Relaxed crystal structures

ErMo2Ga4 (I4/mmm), relaxed in r2SCAN:
{"group": "I4/mmm", "cell": {"a": 6.582, "c": 5.366}, "sites": [["Er", "2a", 0, 0, 0], ["Mo", "4d", 0, 0.5, 0.25], ["Ga", "8h", 0.3063, 0.3063, 0]]}

ErMo2Si2C (P4/mmm), relaxed in r2SCAN:
{"group": "P4/mmm", "cell": {"a": 4.199, "c": 5.239}, "sites": [["Er", "1a", 0, 0, 0], ["Mo", "2e", 0, 0.5, 0.5], ["Si", "2h", 0.5, 0.5, 0.2206], ["C", "1b", 0, 0, 0.5]]}

ErMoAl4Ge2 (R-3m), relaxed in r2SCAN:
{"group": "R-3m", "cell": {"a": 3.989, "c": 33.578}, "sites": [["Er", "3b", 0, 0, 0.5], ["Mo", "3a", 0, 0, 0], ["Al", "6c", 0, 0, 0.2955], ["Al", "6c", 0, 0, 0.0824], ["Ge", "6c", 0, 0, 0.2182]]}

ErMo2Al3Si (Fmm2), relaxed in r2SCAN:
{"group": "Fmm2", "cell": {"a": 5.299, "b": 9.207, "c": 9.441}, "sites": [["Er", "4a", 0, 0, 0], ["Mo", "8b", 0.25, 0.25, 0.2557], ["Al", "8c", 0, 0.3107, 0.0063], ["Al", "4a", 0, 0, 0.3041], ["Si", "4a", 0, 0, 0.6991]]}

ErMoGa5 (P4/mmm), relaxed in r2SCAN:
{"group": "P4/mmm", "cell": {"a": 4.188, "c": 7.32}, "sites": [["Er", "1a", 0, 0, 0], ["Mo", "1b", 0, 0, 0.5], ["Ga", "1c", 0.5, 0.5, 0], ["Ga", "4i", 0, 0.5, 0.2895]]}

ErMo2Al4C (I4/mmm), relaxed in r2SCAN:
{"group": "I4/mmm", "cell": {"a": 7.074, "c": 5.035}, "sites": [["Er", "2a", 0, 0, 0], ["Mo", "4d", 0, 0.5, 0.25], ["Al", "8h", 0.3056, 0.3056, 0], ["C", "2b", 0, 0, 0.5]]}

ErMo2GaAl3 (Fmm2), relaxed in r2SCAN:
{"group": "Fmm2", "cell": {"a": 5.322, "b": 9.409, "c": 9.43}, "sites": [["Er", "4a", 0, 0, 0], ["Mo", "8b", 0.25, 0.25, 0.2579], ["Al", "8c", 0, 0.3067, 0.0069], ["Al", "4a", 0, 0, 0.3096], ["Ga", "4a", 0, 0, 0.6978]]}
